Relaxed structures: GdSi on Si(001), with segregated Al

The contact is strained to fit the semiconductor's face, in one or more orientations, and the learned potential PET-MAD chose the terminations. DFT then relaxed each cell, with the semiconductor's middle held.

A periodic cell with two interfaces (Al2Gd20Si90), relaxed in r2SCAN:
112
Lattice="7.6929 0 0 0 7.6929 0 -0.0111 -3.0942 39.4173" pbc="T T T"
Si 0 1.923 0.68
Si 3.846 1.923 0.68
Si 0 5.77 0.68
Si 3.846 5.77 0.68
Si 1.923 1.923 2.04
Si 5.77 1.923 2.04
Si 1.923 5.77 2.04
Si 5.77 5.77 2.04
Si 1.923 0 3.4
Si 5.77 0 3.4
Si 1.923 3.846 3.4
Si 5.77 3.846 3.4
Si 0 0 4.76
Si 3.846 0 4.76
Si 0 3.846 4.76
Si 3.846 3.846 4.76
Si 0.007 1.908 6.113
Si 3.837 1.907 6.113
Si 0 5.787 6.131
Si 3.845 5.787 6.131
Si 5.768 1.89 7.445
Si 1.922 1.883 7.486
Si 1.922 5.809 7.505
Si 5.769 5.807 7.498
Si 5.767 3.818 8.746
Si 1.921 3.834 8.772
Si 5.768 0.038 8.902
Si 1.922 0.013 8.952
Si 3.857 3.862 10.083
Si 7.678 3.862 10.083
Si 3.874 0.034 10.321
Si 7.661 0.033 10.321
Si 3.878 5.694 11.528
Si 7.656 5.693 11.528
Si 0.003 2.067 11.602
Si 3.837 2.067 11.603
Si 5.767 5.078 12.748
Al 1.921 5.082 12.778
Si 1.92 2.552 12.988
Si 5.766 2.644 12.962
Gd -0.003 0.871 14.482
Gd 3.839 0.872 14.483
Si 5.763 6.363 14.713
Si 1.919 6.401 14.809
Gd 1.918 3.64 15.803
Gd 5.765 3.635 15.805
Si 3.848 5.835 16.12
Si 7.68 5.835 16.119
Si 3.846 2.017 17.321
Si 7.683 2.018 17.322
Gd 1.918 -0.189 17.53
Gd 5.764 -0.193 17.53
Si 1.918 2.576 18.793
Si 5.765 2.569 18.8
Gd 3.848 4.755 18.85
Gd 7.682 4.756 18.848
Si 1.916 -1.258 20.316
Si 5.765 -1.254 20.318
Gd -0.002 0.949 20.379
Gd 3.837 0.951 20.376
Gd 1.914 3.664 21.716
Gd 5.767 3.662 21.718
Si -0.005 5.87 21.778
Si 3.84 5.867 21.775
Gd 1.923 -0.147 23.249
Gd 5.757 -0.145 23.247
Si -0.005 2.035 23.306
Si 3.84 2.043 23.298
Gd -0.006 4.797 24.574
Gd 3.841 4.801 24.573
Si 1.922 2.587 24.783
Si 5.76 2.589 24.784
Si 1.926 -1.229 25.99
Si 5.756 -1.23 25.989
Gd -0.006 0.966 26.309
Gd 3.84 0.971 26.308
Si -0.006 -1.797 27.3
Si 3.841 -1.757 27.401
Gd 1.916 3.731 27.631
Gd 5.765 3.73 27.63
Si -0.008 2.052 29.136
Si 3.838 1.957 29.165
Al -0.009 -0.485 29.339
Si 3.838 -0.482 29.377
Si 1.907 2.544 30.528
Si 5.769 2.544 30.527
Si 1.944 -1.106 30.593
Si 5.73 -1.107 30.593
Si 1.938 4.57 31.834
Si 5.735 4.57 31.834
Si 1.923 0.732 32.026
Si 5.752 0.732 32.026
Si 7.683 4.59 33.223
Si -0.01 0.759 33.34
Si 3.836 4.576 33.254
Si 3.837 0.768 33.352
Si 3.835 -1.171 34.658
Si 7.682 -1.171 34.658
Si 3.835 2.675 34.658
Si 7.682 2.675 34.658
Si 1.912 -1.171 36.018
Si 5.759 -1.171 36.018
Si 1.912 2.675 36.018
Si 5.759 2.675 36.018
Si 1.912 0.752 37.377
Si 5.759 0.752 37.377
Si 1.912 4.599 37.377
Si 5.759 4.599 37.377
Si -0.011 0.752 38.737
Si 3.835 0.752 38.737
Si -0.011 4.599 38.737
Si 3.835 4.599 38.737

A periodic cell with two interfaces (Al2Gd32Si126), relaxed in r2SCAN:
160
Lattice="7.6929 0 0 0 11.5393 0 -1.3744 -3.808 37.4579" pbc="T T T"
Si 0 1.923 0.68
Si 3.846 1.923 0.68
Si 0 5.77 0.68
Si 3.846 5.77 0.68
Si 0 9.616 0.68
Si 3.846 9.616 0.68
Si 1.923 1.923 2.04
Si 5.77 1.923 2.04
Si 1.923 5.77 2.04
Si 5.77 5.77 2.04
Si 1.923 9.616 2.04
Si 5.77 9.616 2.04
Si 1.923 0 3.4
Si 5.77 0 3.4
Si 1.923 3.846 3.4
Si 5.77 3.846 3.4
Si 1.923 7.693 3.4
Si 5.77 7.693 3.4
Si 0 0 4.76
Si 3.846 0 4.76
Si 0 3.846 4.76
Si 3.846 3.846 4.76
Si 0 7.693 4.76
Si 3.846 7.693 4.76
Si 0.033 5.771 6.141
Si 3.814 5.768 6.054
Si -0.041 9.618 6.056
Si -0.004 1.924 6.156
Si 3.837 1.911 6.172
Si 3.86 9.621 6.155
Si 5.712 5.801 7.364
Si 1.837 9.584 7.395
Si 5.774 1.922 7.549
Si 1.996 5.717 7.526
Si 5.833 9.652 7.528
Si 1.902 1.915 7.569
Si 1.841 -0.109 8.826
Si 5.729 3.949 8.761
Si 1.994 7.702 8.787
Si 5.846 7.663 8.785
Si 5.914 0 8.981
Si 2.076 3.837 8.988
Si 3.81 -0.721 9.942
Si -0.024 4.555 9.897
Si 0.097 6.936 10.028
Si 3.941 8.431 10.01
Si 0.24 -0.054 10.624
Al 4.149 3.965 10.64
Gd 1.607 2.621 11.714
Gd 5.501 1.199 11.753
Gd 5.576 6.967 11.838
Gd 1.727 8.473 11.815
Si 6.617 9.798 11.837
Si 2.751 5.632 11.895
Si 2.783 -0.134 11.995
Si 6.602 3.985 11.954
Gd 0.583 -0.157 13.785
Si 3.401 1.244 13.828
Si -0.451 2.684 13.839
Gd 4.42 4.062 13.789
Gd 0.618 5.598 13.823
Si 3.395 6.938 13.835
Si -0.432 8.513 13.829
Gd 4.494 9.855 13.829
Si 2.824 -0.197 15.777
Gd 5.59 1.183 15.786
Gd 1.742 2.716 15.797
Si 6.662 4.107 15.79
Si 2.819 5.562 15.801
Gd 5.597 6.956 15.785
Gd 1.756 8.497 15.797
Si 6.677 9.886 15.804
Gd 4.474 -1.706 17.733
Gd 0.641 -0.162 17.742
Si 3.401 1.225 17.737
Si -0.446 2.674 17.739
Gd 4.482 4.064 17.732
Gd 0.627 5.606 17.734
Si 3.402 7.007 17.743
Si -0.443 8.438 17.741
Si 6.674 -1.666 19.693
Si 2.834 -0.221 19.704
Gd 5.594 1.182 19.688
Gd 1.755 2.716 19.685
Si 6.681 4.11 19.693
Si 2.831 5.568 19.691
Gd 5.588 6.95 19.696
Gd 1.741 8.489 19.7
Gd 0.639 -0.143 21.63
Gd 4.485 4.04 21.628
Gd 4.469 -1.703 21.69
Si 3.41 1.221 21.66
Si -0.429 2.687 21.663
Gd 0.624 5.605 21.663
Si 3.393 6.973 21.654
Si -0.453 8.464 21.663
Si 6.706 -1.598 23.594
Si 6.656 4.087 23.616
Si 2.846 5.478 23.601
Gd 5.61 6.915 23.623
Gd 1.764 8.506 23.623
Si 2.807 -0.171 23.651
Gd 5.652 1.199 23.702
Gd 1.81 2.694 23.724
Si 3.385 6.97 25.393
Si -0.459 8.426 25.4
Gd 4.526 -1.669 25.557
Si 3.464 1.046 25.612
Si -0.425 2.823 25.551
Gd 0.681 5.509 25.593
Gd 0.715 -0.326 25.916
Gd 4.54 4.178 25.921
Al 5.898 1.266 26.903
Si 2.168 2.514 26.98
Si 2.43 -2.58 27.294
Si 6.281 6.522 27.28
Si 6.429 -2.586 27.564
Si 2.57 6.563 27.576
Si 0.349 1.87 28.39
Si 4.153 2.075 28.445
Si 4.348 -1.908 28.62
Si 0.498 5.844 28.622
Si 4.488 5.905 28.75
Si 0.649 -1.957 28.762
Si 0.488 3.801 29.842
Si 0.581 0.08 29.946
Si 4.338 0.123 29.857
Si 4.385 3.878 29.956
Si 0.61 7.674 30.097
Si 4.458 7.802 30.097
Si 2.485 0.041 31.326
Si 6.29 0.055 31.268
Si 2.42 3.879 31.28
Si 6.319 3.877 31.31
Si 2.525 7.727 31.406
Si 6.37 7.737 31.407
Si 2.472 -1.885 32.698
Si 6.318 -1.885 32.698
Si 2.472 1.962 32.698
Si 6.318 1.962 32.698
Si 2.472 5.808 32.698
Si 6.318 5.808 32.698
Si 0.549 -1.885 34.058
Si 4.395 -1.885 34.058
Si 0.549 1.962 34.058
Si 4.395 1.962 34.058
Si 0.549 5.808 34.058
Si 4.395 5.808 34.058
Si 0.549 0.038 35.418
Si 4.395 0.038 35.418
Si 0.549 3.885 35.418
Si 4.395 3.885 35.418
Si 0.549 7.731 35.418
Si 4.395 7.731 35.418
Si 2.472 0.038 36.778
Si 6.318 0.038 36.778
Si 2.472 3.885 36.778
Si 6.318 3.885 36.778
Si 2.472 7.731 36.778
Si 6.318 7.731 36.778

A periodic cell with two interfaces (Al2Gd30Si120), relaxed in r2SCAN:
152
Lattice="7.6929 0 0 0 11.5393 0 1.9142 2.6051 36.22" pbc="T T T"
Si 3.846 1.923 0.68
Si 7.693 1.923 0.68
Si 3.846 5.77 0.68
Si 7.693 5.77 0.68
Si 3.846 9.616 0.68
Si 7.693 9.616 0.68
Si 1.923 1.923 2.04
Si 5.77 1.923 2.04
Si 1.923 5.77 2.04
Si 5.77 5.77 2.04
Si 1.923 9.616 2.04
Si 5.77 9.616 2.04
Si 1.923 3.846 3.4
Si 5.77 3.846 3.4
Si 1.923 7.693 3.4
Si 5.77 7.693 3.4
Si 1.923 11.539 3.4
Si 5.77 11.539 3.4
Si 3.846 3.846 4.76
Si 7.693 3.846 4.76
Si 3.846 7.693 4.76
Si 7.693 7.693 4.76
Si 3.846 11.539 4.76
Si 7.693 11.539 4.76
Si 3.845 9.616 6.043
Si 7.691 9.617 6.042
Si 7.693 1.921 6.15
Si 3.846 1.932 6.169
Si 3.846 5.761 6.172
Si 7.693 5.773 6.152
Si 1.921 9.618 7.34
Si 5.769 9.618 7.339
Si 1.908 1.935 7.552
Si 5.784 1.934 7.553
Si 1.907 5.753 7.557
Si 5.786 5.753 7.556
Si 1.925 7.794 8.779
Si 5.763 7.794 8.777
Si 1.923 11.438 8.788
Si 5.763 11.438 8.789
Si 1.886 3.843 9.015
Si 5.801 3.844 9.015
Si 3.845 8.349 10.101
Si 7.69 8.357 10.103
Si 3.843 10.824 10.101
Si 7.69 10.834 10.099
Si 3.843 3.787 10.34
Si 7.689 3.792 10.566
Gd 1.899 1.257 11.514
Gd 5.785 1.264 11.513
Gd 1.886 6.299 11.469
Gd 5.797 6.295 11.471
Gd 3.84 9.651 12.73
Gd 7.687 9.654 12.728
Gd 3.837 3.843 13.114
Al 7.689 3.738 13.195
Si 7.687 6.814 13.719
Si 3.841 1.052 13.824
Si 7.688 1.054 13.808
Si 3.84 6.794 13.77
Si 1.92 11.148 14.338
Si 5.763 11.147 14.341
Si 1.867 5.394 14.447
Si 5.812 5.399 14.451
Gd 1.916 8.321 15.491
Gd 5.765 8.325 15.49
Gd 1.861 2.558 15.565
Gd 5.821 2.562 15.562
Gd 3.842 5.414 16.646
Gd 7.689 11.224 16.639
Gd 7.685 5.434 16.714
Gd 3.84 11.214 16.652
Si 3.84 2.494 17.813
Si 7.688 2.499 17.84
Si 3.847 8.262 17.759
Si 7.679 8.256 17.762
Si 1.916 9.713 18.343
Si 1.924 3.956 18.421
Si 5.757 3.95 18.423
Si 5.764 9.719 18.368
Gd 1.919 6.778 19.469
Gd 5.763 6.8 19.54
Gd 1.915 12.529 19.545
Gd 5.764 12.538 19.531
Gd 3.784 9.654 20.624
Gd 7.743 9.659 20.621
Gd 3.839 3.89 20.695
Gd 7.688 3.894 20.694
Si 3.791 6.822 21.744
Si 7.74 6.826 21.749
Si 3.843 12.612 21.852
Si 7.684 12.611 21.855
Si 5.763 5.423 22.423
Si 1.918 11.166 22.386
Si 5.764 11.167 22.37
Si 1.92 5.402 22.474
Al 1.917 8.491 23.01
Gd 5.768 8.376 23.087
Gd 1.916 2.566 23.473
Gd 5.765 2.569 23.471
Gd 3.81 5.912 24.726
Gd 7.72 5.915 24.729
Gd 3.822 10.966 24.686
Gd 7.707 10.969 24.687
Si 1.917 8.427 25.64
Si 5.763 8.434 25.866
Si 1.917 3.861 26.106
Si 5.762 3.87 26.107
Si 1.916 12.927 26.109
Si 5.763 12.936 26.107
Si 3.806 8.378 27.195
Si 7.72 8.378 27.194
Si 3.843 4.427 27.434
Si 7.682 4.427 27.432
Si 3.842 12.322 27.422
Si 7.682 12.322 27.423
Si 3.821 6.469 28.658
Si 7.7 6.469 28.657
Si 3.822 10.286 28.662
Si 7.698 10.286 28.663
Si 3.838 2.602 28.874
Si 7.686 2.603 28.874
Si 5.761 6.46 30.046
Si 5.76 10.289 30.049
Si 1.914 6.448 30.065
Si 1.913 10.3 30.068
Si 1.915 2.604 30.174
Si 5.762 2.605 30.174
Si 1.914 4.528 31.46
Si 5.761 4.528 31.46
Si 1.914 8.375 31.46
Si 5.761 8.375 31.46
Si 1.914 12.221 31.46
Si 5.761 12.221 31.46
Si 3.837 4.528 32.82
Si 7.684 4.528 32.82
Si 3.837 8.375 32.82
Si 7.684 8.375 32.82
Si 3.837 12.221 32.82
Si 7.684 12.221 32.82
Si 3.837 2.605 34.18
Si 7.684 2.605 34.18
Si 3.837 6.451 34.18
Si 7.684 6.451 34.18
Si 3.837 10.298 34.18
Si 7.684 10.298 34.18
Si 1.914 2.605 35.54
Si 5.761 2.605 35.54
Si 1.914 6.451 35.54
Si 5.761 6.451 35.54
Si 1.914 10.298 35.54
Si 5.761 10.298 35.54
